Relaxed structures from a DFT study of Mg on Zn's site next to interstitial O in InGaZnO4 (P2/m)

They can include metastable forms and reference structures, such as a clean host or a free molecule. Learned potentials proposed many of the starting structures, and made any amorphous part.

A periodic cell (Ga24In24MgO97Zn23, charge -2), relaxed in DD-r2SCAN (24.7% exact exchange):
169
Lattice="-9.4467 3.2725 -8.5453 -1.9887 -9.8174 8.5453 -7.7065 6.545 8.5453" pbc="T T T"
O -11.45 4.922 -5.461
O -8.527 3.314 -5.184
In -10.494 3.269 -4.362
In -10.449 0.02 -4.258
In -7.572 1.643 -4.218
O -6.596 -0.034 -3.284
O -12.38 3.276 -3.321
O -9.546 1.653 -3.168
O -9.486 -1.608 -3.144
Zn -12.37 3.288 -1.36
Zn -12.37 0.012 -1.297
Zn -6.678 0.01 -1.308
Ga -9.604 4.896 -1.291
Zn -12.395 6.563 -1.339
Ga -15.217 8.204 -1.3
Ga -9.5 -1.652 -1.208
Ga -9.496 1.626 -1.239
Ga -3.76 1.599 -1.226
O -10.377 -3.297 -1.086
Mg -6.629 3.389 -1.124
O -10.398 -0.019 -1.033
O -4.697 -0.027 -1.038
O -7.685 1.636 -0.993
O -10.448 3.239 -0.979
O -7.67 -1.662 -0.916
O -13.345 1.675 -0.901
O -13.382 4.913 -0.921
O -9.296 4.91 0.789
O -9.472 -4.918 0.915
O -9.505 -1.681 0.937
O -3.769 -1.646 0.91
O -9.508 1.587 0.934
O -3.772 1.62 0.886
O -15.203 4.921 0.922
O -12.415 -3.289 1.022
O -6.765 -3.317 1.039
O -6.774 -0.065 1.019
O -12.45 0.018 1.032
O -12.454 6.542 1.037
O -15.204 8.195 0.958
O -1.002 -0.007 1.067
O -6.823 3.058 1.064
O -12.447 3.288 1.072
Ga -7.667 -1.687 1.237
Ga -13.314 -1.635 1.217
Ga -1.933 -1.623 1.193
Ga -13.373 1.648 1.226
Ga -13.361 4.911 1.212
Ga -7.678 -4.927 1.337
Zn -4.796 -3.274 1.301
Zn -10.511 -0.028 1.323
Zn -4.8 0.004 1.271
Ga -7.706 1.522 1.294
Zn -10.434 3.299 1.256
Zn -16.206 6.564 1.316
Zn -10.473 -6.534 1.379
Zn -10.473 -3.328 1.411
O -1.959 -1.649 3.122
O -13.376 4.909 3.144
O -7.678 -4.918 3.23
O -7.665 -1.652 3.158
O -13.331 -1.629 3.153
O -4.86 0.006 3.236
O -13.356 1.628 3.159
O -7.696 1.565 3.22
O -10.514 3.269 3.245
O -4.856 3.275 3.222
O -7.659 4.797 3.175
O -10.514 6.518 3.236
O -13.359 8.169 3.158
O -4.837 -3.278 3.272
O -10.542 -0.027 3.301
O -16.281 3.292 3.284
O -16.263 6.566 3.287
O -10.526 -3.338 3.373
In -12.479 -3.263 4.234
In -15.313 -1.627 4.218
In -3.874 -1.628 4.233
In -15.291 1.629 4.246
In -3.879 1.648 4.211
In -12.422 3.27 4.225
In -12.418 6.536 4.236
In -6.721 -6.546 4.328
In -3.874 -4.894 4.323
In -6.71 -3.286 4.308
In -9.572 -1.661 4.301
In -12.429 -0.01 4.303
In -6.729 -0.02 4.299
In -9.58 1.619 4.306
In -6.71 3.252 4.293
In -15.287 4.91 4.261
In -9.556 4.896 4.272
In -9.646 -4.939 4.632
O -14.382 -3.249 5.24
O -14.308 3.267 5.246
O -8.525 -6.647 5.346
O -2.92 -6.496 5.338
O -11.842 -4.916 5.331
O -8.542 -3.204 5.308
O -2.895 -3.236 5.275
O -14.319 -0.011 5.263
O -8.621 -0.027 5.322
O -17.219 1.606 5.33
O -8.612 3.257 5.296
O -5.74 -8.244 5.383
O -5.767 -4.906 5.426
O -11.485 -1.651 5.43
O -5.738 -1.594 5.366
O -11.493 1.649 5.384
O -5.766 1.637 5.392
O -11.477 4.892 5.371
O -9.854 -4.974 6.848
Zn -14.36 -0.001 7.238
Zn -14.37 3.251 7.22
Zn -8.595 6.533 7.17
Zn -2.911 -6.542 7.294
Zn -8.611 -3.397 7.273
Ga -5.717 -1.581 7.304
Zn -8.653 -0.051 7.294
Ga -17.194 1.616 7.269
Ga -11.492 1.633 7.318
Ga -5.77 1.654 7.323
Zn -8.641 3.263 7.261
Ga -11.495 4.898 7.3
Ga -5.784 -4.906 7.401
Ga -11.476 -1.652 7.356
O -6.596 -6.605 7.479
O -6.527 -3.187 7.45
O -18.1 -0.002 7.518
O -12.387 0.002 7.499
O -6.666 0.023 7.515
O -12.399 3.266 7.516
O -6.661 3.297 7.504
O -3.904 -8.224 7.625
O -3.907 -4.898 7.631
O -12.441 -3.262 7.557
O -15.392 -1.632 7.628
O -15.378 1.625 7.56
O -9.667 1.628 7.61
O -9.655 4.928 7.609
O -9.636 -1.729 7.722
O -8.083 -4.734 8.599
O -5.657 -4.941 9.482
O -11.532 -1.588 9.467
O -5.758 -1.634 9.486
O -11.477 1.639 9.474
O -8.732 3.284 9.547
O -14.48 0.008 9.574
O -8.743 0.059 9.561
Ga -3.929 -8.189 9.727
Zn -6.884 -3.35 9.702
Zn -6.833 -6.51 9.754
Ga -9.456 -4.905 9.83
Zn -12.431 -3.315 9.806
Ga -15.362 -1.646 9.782
Ga -9.717 -1.519 9.847
Ga -9.65 1.669 9.805
Zn -12.531 0.029 9.885
Zn -6.768 -0.011 9.86
O -8.873 -3.069 10.184
O -9.656 1.682 11.724
O -6.742 -3.275 11.759
O -9.771 -1.392 11.783
O -12.56 0.025 11.849
In -8.72 -3.214 12.548
In -11.582 -1.614 12.854
In -8.715 0.046 12.907
O -10.541 -3.275 13.746
O -7.771 -4.881 13.883

A periodic cell (Ga24In24MgO97Zn23, charge +1, net moment 1 μB), relaxed in r2SCAN:
169
Lattice="-9.5138 3.2959 -8.5977 -2.0024 -9.8877 8.5977 -7.7605 6.5918 8.5977" pbc="T T T"
O -11.45 4.93 -5.43
O -8.619 3.285 -5.305
In -10.515 -0.006 -4.266
In -7.642 1.648 -4.296
In -10.509 3.29 -4.294
O -6.676 0.007 -3.276
O -12.4 3.288 -3.274
O -9.563 -1.652 -3.156
O -9.564 1.649 -3.155
Zn -12.469 0.005 -1.287
Zn -6.702 0 -1.297
Zn -12.452 3.295 -1.297
Zn -6.696 3.299 -1.318
Zn -12.466 6.591 -1.307
Ga -15.322 8.222 -1.257
Ga -9.561 -1.665 -1.22
Ga -9.57 1.646 -1.229
Ga -3.805 1.641 -1.231
Ga -9.57 4.946 -1.247
O -10.482 -3.311 -1.031
O -10.475 -0.002 -1.009
O -4.728 -0.006 -1.045
O -10.469 3.299 -0.994
O -7.709 -1.649 -0.921
O -13.486 1.663 -0.914
O -7.724 1.659 -0.895
O -13.476 4.934 -0.928
O -9.564 -4.971 0.908
O -9.547 -1.677 0.911
O -3.812 -1.654 0.947
O -3.788 1.622 0.906
O -15.306 4.927 0.947
O -15.314 8.25 0.933
O -12.557 -3.301 1.026
O -6.786 -3.306 1.021
O -12.57 0.003 1.011
O -6.793 -0.002 1.039
O -1.037 -0.013 1.042
O -9.56 1.635 0.978
O -9.564 4.96 1
O -12.576 6.596 1.009
O -12.538 3.298 1.054
O -6.782 3.296 1.08
Ga -7.711 -4.951 1.217
Ga -7.7 -1.658 1.229
Ga -13.467 -1.65 1.223
Zn -10.592 -0.037 1.242
Ga -7.703 1.646 1.203
Ga -13.472 1.655 1.232
Ga -13.464 4.941 1.241
Zn -10.586 -6.605 1.311
Zn -10.579 -3.317 1.292
Zn -4.823 -3.298 1.327
Ga -1.976 -1.632 1.286
Zn -4.82 -0.005 1.321
Zn -10.57 3.296 1.292
Zn -16.282 6.588 1.351
O -7.715 -4.944 3.161
O -13.464 -1.653 3.165
O -7.706 -1.654 3.17
O -1.954 -1.657 3.2
O -10.665 -0.101 3.228
O -13.456 1.651 3.174
O -7.707 1.663 3.173
O -4.744 3.286 3.222
O -13.453 4.947 3.185
O -7.718 4.893 3.196
O -10.681 6.712 3.221
O -13.483 8.253 3.173
O -10.618 -3.325 3.274
O -4.859 -3.289 3.307
O -4.857 0.001 3.302
O -16.376 3.297 3.303
O -10.545 3.296 3.325
O -16.381 6.585 3.309
In -9.695 1.523 4.127
In -6.625 3.275 4.128
In -9.713 5.085 4.102
In -6.766 -6.581 4.294
In -9.638 -4.959 4.286
In -3.886 -4.926 4.327
In -12.514 -3.304 4.286
In -6.763 -3.299 4.302
In -9.642 -1.696 4.291
In -15.372 -1.644 4.295
In -3.886 -1.648 4.324
In -12.534 -0.018 4.304
In -6.757 -0.011 4.32
In -15.397 1.648 4.298
In -3.841 1.633 4.3
In -12.509 3.297 4.316
In -15.394 4.937 4.314
In -12.548 6.622 4.308
O -8.665 -6.594 5.314
O -2.9 -6.571 5.317
O -14.405 -3.299 5.313
O -8.665 -3.323 5.313
O -2.902 -3.287 5.334
O -14.423 0.003 5.31
O -8.689 -0.027 5.267
O -14.413 3.29 5.314
O -5.818 -8.221 5.429
O -11.565 -4.949 5.429
O -5.824 -4.941 5.436
O -11.567 -1.664 5.425
O -5.816 -1.648 5.437
O -17.326 1.637 5.428
O -11.539 1.631 5.388
O -5.788 1.677 5.391
O -11.554 4.973 5.386
O -8.482 2.675 5.585
O -8.616 4.028 5.697
Zn -8.721 6.576 7.249
Zn -2.944 -6.597 7.297
Zn -8.704 -3.299 7.292
Zn -14.458 0.002 7.295
Zn -8.716 0.013 7.259
Ga -11.561 1.647 7.346
Ga -5.801 1.655 7.349
Zn -14.456 3.289 7.298
Ga -11.579 4.95 7.338
Ga -5.815 -4.932 7.374
Ga -11.559 -1.638 7.365
Ga -5.824 -1.634 7.382
Ga -17.335 1.628 7.37
O -18.258 -0.03 7.518
O -12.478 0.011 7.541
O -6.738 0.024 7.533
O -12.468 3.297 7.524
O -6.729 -6.592 7.588
O -12.477 -3.298 7.589
O -6.736 -3.285 7.574
Mg -8.662 3.295 7.636
O -6.692 3.289 7.621
O -3.956 -8.253 7.665
O -9.733 -4.953 7.705
O -3.965 -4.95 7.667
O -15.486 -1.643 7.653
O -9.707 -1.645 7.669
O -15.484 1.645 7.674
O -9.729 1.651 7.694
O -9.752 4.949 7.712
O -5.798 -4.923 9.508
O -11.55 -1.616 9.5
O -5.811 -1.633 9.522
O -11.565 1.658 9.528
O -8.806 -3.301 9.65
O -14.55 -0.005 9.618
O -8.797 0.007 9.64
O -8.797 3.297 9.649
Ga -3.945 -8.25 9.818
Zn -6.787 -6.595 9.835
Ga -9.711 -4.948 9.811
Zn -12.6 -3.254 9.831
Ga -15.475 -1.641 9.827
Ga -9.706 -1.643 9.831
Zn -6.825 -3.287 9.91
Zn -12.581 0.014 9.906
Zn -6.829 0.008 9.921
Ga -9.731 1.629 9.877
O -9.713 -1.646 11.77
O -9.715 1.654 11.794
O -6.868 -3.303 11.892
O -12.625 0.038 11.886
In -8.767 -3.298 12.916
In -11.65 -1.592 12.891
In -8.76 -0.004 12.911
O -10.701 -3.256 13.858
O -7.813 -5 13.98

A periodic cell (Ga24In24MgO97Zn23), relaxed in r2SCAN:
169
Lattice="-9.5138 3.2959 -8.5977 -2.0024 -9.8877 8.5977 -7.7605 6.5918 8.5977" pbc="T T T"
O -11.483 4.988 -5.392
O -8.588 3.307 -5.296
In -10.518 -0.008 -4.284
In -7.648 1.653 -4.304
In -10.508 3.31 -4.327
O -6.692 0.005 -3.308
O -12.406 3.289 -3.3
O -9.573 -1.652 -3.175
O -9.575 1.654 -3.178
Zn -12.457 0.007 -1.305
Zn -6.751 0.021 -1.335
Zn -12.44 3.287 -1.32
Zn -6.698 3.301 -1.301
Zn -12.452 6.592 -1.294
Ga -9.573 -1.636 -1.231
Ga -9.578 1.659 -1.235
Ga -3.808 1.656 -1.238
Ga -9.566 4.94 -1.222
Ga -15.325 8.231 -1.233
O -10.478 -3.287 -1.04
O -10.483 0.009 -1.038
O -4.782 0.037 -1.022
O -10.483 3.297 -1.03
O -7.725 -1.647 -0.934
O -13.478 1.655 -0.93
O -7.734 1.661 -0.919
O -13.454 4.927 -0.917
O -3.684 -1.637 0.779
O -9.53 -4.902 0.943
O -9.555 -1.636 0.919
O -9.558 1.652 0.933
O -3.788 1.651 0.917
O -15.318 4.925 0.902
O -9.558 4.938 0.914
O -15.329 8.238 0.919
O -12.544 -3.272 1.035
O -12.548 0.002 1.022
O -6.782 -0.009 1.02
O -6.793 3.293 1.035
O -12.549 6.592 1.036
O -6.784 -3.28 1.056
O -12.539 3.286 1.05
Ga -7.689 -4.928 1.244
Ga -13.465 -1.637 1.246
Ga -7.706 -1.645 1.23
O -0.997 0.077 1.215
Ga -13.466 1.646 1.214
Ga -7.705 1.638 1.226
Ga -13.469 4.936 1.204
Zn -10.536 -6.557 1.313
Zn -10.571 -3.281 1.327
Zn -4.789 -3.274 1.274
Ga -1.863 -1.619 1.274
Zn -10.575 0.008 1.316
Zn -4.791 -0.014 1.282
Zn -10.565 3.299 1.343
Zn -16.332 6.574 1.292
O -13.518 4.943 3.127
O -7.699 -4.946 3.184
O -1.949 -1.668 3.179
O -13.469 -1.641 3.185
O -7.713 -1.649 3.17
O -13.485 1.626 3.156
O -7.699 1.622 3.156
O -7.74 4.931 3.192
O -13.477 8.252 3.159
O -10.62 -3.292 3.305
O -4.839 -3.282 3.257
O -10.622 0 3.295
O -4.837 -0.023 3.258
O -16.397 3.291 3.269
O -10.606 3.307 3.327
O -4.852 3.295 3.284
O -10.612 6.543 3.322
O -16.396 6.598 3.27
In -12.56 3.28 4.234
In -12.556 6.595 4.244
In -6.76 -6.594 4.308
In -9.631 -4.939 4.317
In -3.883 -4.946 4.284
In -12.519 -3.285 4.333
In -6.751 -3.295 4.277
In -3.877 -1.653 4.311
In -15.4 -1.649 4.309
In -9.637 -1.65 4.302
In -12.522 0.001 4.312
In -6.75 -0.009 4.281
In -15.415 1.64 4.278
In -9.632 1.637 4.305
In -3.878 1.645 4.299
In -6.751 3.283 4.278
In -15.417 4.943 4.27
In -9.669 4.91 4.453
O -8.655 -6.597 5.319
O -2.917 -6.603 5.304
O -14.432 -3.289 5.327
O -8.648 -3.294 5.31
O -2.909 -3.305 5.311
O -14.43 0.005 5.312
O -8.652 -0.019 5.305
O -8.589 3.212 5.314
O -14.457 3.288 5.275
O -5.811 -8.253 5.422
O -11.566 -4.946 5.431
O -5.801 -4.937 5.416
O -5.804 -1.658 5.417
O -11.565 -1.641 5.438
O -17.331 1.649 5.411
O -5.783 1.618 5.41
O -11.588 1.657 5.422
O -11.795 4.933 5.37
O -10.01 4.642 6.942
Zn -14.506 3.293 7.244
Zn -2.939 -6.55 7.285
Zn -8.702 -3.311 7.288
Zn -14.46 -0.005 7.292
Zn -8.71 -0.03 7.284
Mg -8.634 3.205 7.323
Ga -11.805 4.934 7.32
Ga -5.809 -4.941 7.361
Ga -11.576 -1.658 7.379
Ga -5.815 -1.654 7.36
Ga -11.574 1.637 7.359
Ga -5.784 1.624 7.354
Ga -17.28 1.689 7.354
O -6.721 -6.587 7.562
O -12.484 -3.303 7.562
O -6.728 -3.3 7.568
O -18.143 0.048 7.589
O -12.487 -0.011 7.575
O -6.728 -0.01 7.552
O -12.571 3.25 7.597
O -6.674 3.264 7.551
O -3.961 -8.204 7.693
O -9.721 -4.948 7.673
O -3.966 -4.929 7.669
O -15.479 -1.651 7.683
O -9.728 -1.672 7.685
O -9.732 1.608 7.65
O -15.456 1.653 7.678
O -9.021 5.138 7.898
O -5.794 -4.948 9.52
O -11.57 -1.664 9.535
O -5.801 -1.654 9.51
O -11.56 1.645 9.517
O -8.8 -3.313 9.644
O -14.561 0.006 9.625
O -8.802 -0.018 9.621
O -8.807 3.251 9.585
Ga -9.716 -1.663 9.818
Ga -15.476 -1.645 9.811
Ga -9.719 1.621 9.831
Ga -3.949 -8.206 9.864
Zn -6.819 -6.593 9.901
Ga -9.72 -4.954 9.855
Zn -12.577 -3.317 9.938
Zn -6.821 -3.303 9.889
Zn -12.586 -0.002 9.889
Zn -6.827 -0.009 9.89
O -9.719 -1.649 11.757
O -9.719 1.641 11.771
O -6.859 -3.308 11.871
O -12.628 -0.001 11.874
In -8.764 -3.308 12.853
In -11.654 -1.654 12.859
In -8.773 -0.007 12.892
O -10.647 -3.266 13.888
O -7.821 -4.938 14.021
Zn -10.518 -3.015 15.8

A periodic cell (Ga24In24MgO97Zn23, charge -2), relaxed in r2SCAN:
169
Lattice="-9.5138 3.2959 -8.5977 -2.0024 -9.8877 8.5977 -7.7605 6.5918 8.5977" pbc="T T T"
O -11.531 4.958 -5.498
O -8.586 3.336 -5.226
In -10.568 3.292 -4.393
In -10.523 0.021 -4.286
In -7.626 1.655 -4.244
O -6.643 -0.034 -3.298
O -12.466 3.298 -3.336
O -9.552 -1.617 -3.16
O -9.614 1.666 -3.185
Zn -12.456 3.311 -1.366
Zn -12.456 0.012 -1.304
Zn -6.729 0.01 -1.314
Ga -9.67 4.93 -1.299
Zn -12.481 6.608 -1.342
Ga -15.326 8.262 -1.298
Ga -9.569 -1.664 -1.211
Ga -9.563 1.636 -1.243
Ga -3.787 1.612 -1.232
O -10.455 -3.32 -1.091
Mg -6.674 3.41 -1.128
O -10.477 -0.018 -1.033
O -4.738 -0.025 -1.04
O -7.736 1.647 -0.998
O -10.526 3.262 -0.978
O -7.722 -1.674 -0.919
O -13.435 1.686 -0.905
O -13.473 4.946 -0.924
O -9.362 4.943 0.795
O -9.546 -4.952 0.917
O -9.577 -1.692 0.94
O -3.798 -1.658 0.91
O -9.576 1.601 0.938
O -3.801 1.631 0.889
O -15.313 4.955 0.925
O -12.497 -3.312 1.022
O -6.807 -3.339 1.041
O -6.816 -0.063 1.02
O -12.533 0.018 1.034
O -12.536 6.587 1.037
O -15.314 8.254 0.952
O -1.003 -0.007 1.07
O -6.861 3.081 1.06
O -12.53 3.31 1.076
Ga -7.721 -1.698 1.24
Ga -13.409 -1.647 1.221
Ga -1.946 -1.634 1.195
Ga -13.466 1.66 1.231
Ga -13.454 4.944 1.215
Ga -7.732 -4.961 1.334
Zn -4.829 -3.298 1.304
Zn -10.584 -0.026 1.329
Zn -4.833 0.003 1.276
Ga -7.757 1.535 1.298
Zn -10.508 3.324 1.263
Zn -16.319 6.611 1.32
Zn -10.547 -6.581 1.382
Zn -10.547 -3.35 1.417
O -1.975 -1.662 3.136
O -7.74 -4.952 3.243
O -7.721 -1.662 3.175
O -13.427 -1.639 3.17
O -4.894 0.007 3.249
O -13.45 1.639 3.177
O -7.749 1.58 3.238
O -4.89 3.298 3.24
O -7.714 4.826 3.195
O -13.472 4.944 3.16
O -10.588 6.565 3.249
O -13.457 8.227 3.171
O -4.871 -3.301 3.283
O -10.617 -0.026 3.315
O -16.397 3.315 3.298
O -10.588 3.293 3.258
O -16.378 6.613 3.299
O -10.6 -3.361 3.387
In -3.906 1.659 4.24
In -6.77 -6.592 4.345
In -3.9 -4.929 4.344
In -12.567 -3.286 4.259
In -6.759 -3.309 4.33
In -9.64 -1.672 4.327
In -15.421 -1.639 4.251
In -3.902 -1.639 4.258
In -12.516 -0.009 4.332
In -6.777 -0.02 4.325
In -15.399 1.641 4.272
In -9.647 1.631 4.333
In -12.509 3.293 4.252
In -6.757 3.276 4.328
In -15.395 4.945 4.287
In -9.624 4.931 4.299
In -12.506 6.582 4.26
In -9.712 -4.975 4.655
O -14.482 -3.273 5.282
O -2.915 -3.259 5.312
O -8.602 -3.226 5.347
O -14.42 -0.009 5.306
O -14.41 3.291 5.286
O -8.675 3.281 5.337
O -5.783 -8.301 5.417
O -8.582 -6.697 5.383
O -2.943 -6.54 5.379
O -11.925 -4.952 5.364
O -5.778 -1.606 5.401
O -8.682 -0.027 5.363
O -17.338 1.617 5.367
O -5.805 1.646 5.43
O -11.573 1.661 5.422
O -11.559 4.928 5.408
O -5.808 -4.943 5.458
O -11.565 -1.664 5.468
O -9.921 -5.015 6.89
Zn -8.656 6.58 7.216
Zn -2.931 -6.587 7.342
Zn -8.675 -3.42 7.317
Zn -8.715 -0.053 7.342
Zn -14.461 0 7.288
Ga -17.316 1.628 7.319
Zn -14.472 3.274 7.268
Zn -8.703 3.287 7.31
Ga -11.578 4.935 7.35
Ga -5.82 -4.942 7.443
Ga -11.557 -1.664 7.405
Ga -5.757 -1.595 7.353
Ga -11.573 1.645 7.368
Ga -5.811 1.664 7.374
O -6.647 -6.65 7.528
O -6.574 -3.213 7.496
O -12.532 -3.288 7.61
O -18.234 0 7.572
O -12.48 0.003 7.551
O -6.717 0.02 7.567
O -15.484 1.637 7.621
O -12.493 3.29 7.568
O -6.713 3.318 7.554
O -3.928 -8.282 7.673
O -3.93 -4.931 7.68
O -15.495 -1.644 7.678
O -9.732 1.639 7.662
O -9.72 4.966 7.658
O -9.699 -1.745 7.773
O -8.145 -4.758 8.65
O -5.702 -4.98 9.539
O -11.615 -1.602 9.523
O -5.801 -1.649 9.541
O -11.56 1.65 9.529
O -14.577 0.008 9.628
O -8.797 0.057 9.613
O -8.787 3.308 9.599
Ga -3.955 -8.248 9.783
Zn -6.875 -6.563 9.822
Zn -6.935 -3.374 9.759
Ga -15.47 -1.659 9.835
Ga -9.523 -4.938 9.892
Zn -12.518 -3.343 9.864
Ga -9.784 -1.531 9.907
Zn -12.618 0.028 9.94
Zn -6.813 -0.014 9.918
Ga -9.716 1.68 9.858
O -8.931 -3.09 10.26
O -6.783 -3.3 11.824
O -9.724 1.694 11.791
O -9.842 -1.395 11.854
O -12.648 0.025 11.912
In -8.78 -3.236 12.625
In -11.664 -1.624 12.933
In -8.776 0.048 12.99
O -10.614 -3.297 13.836
O -7.826 -4.912 13.975
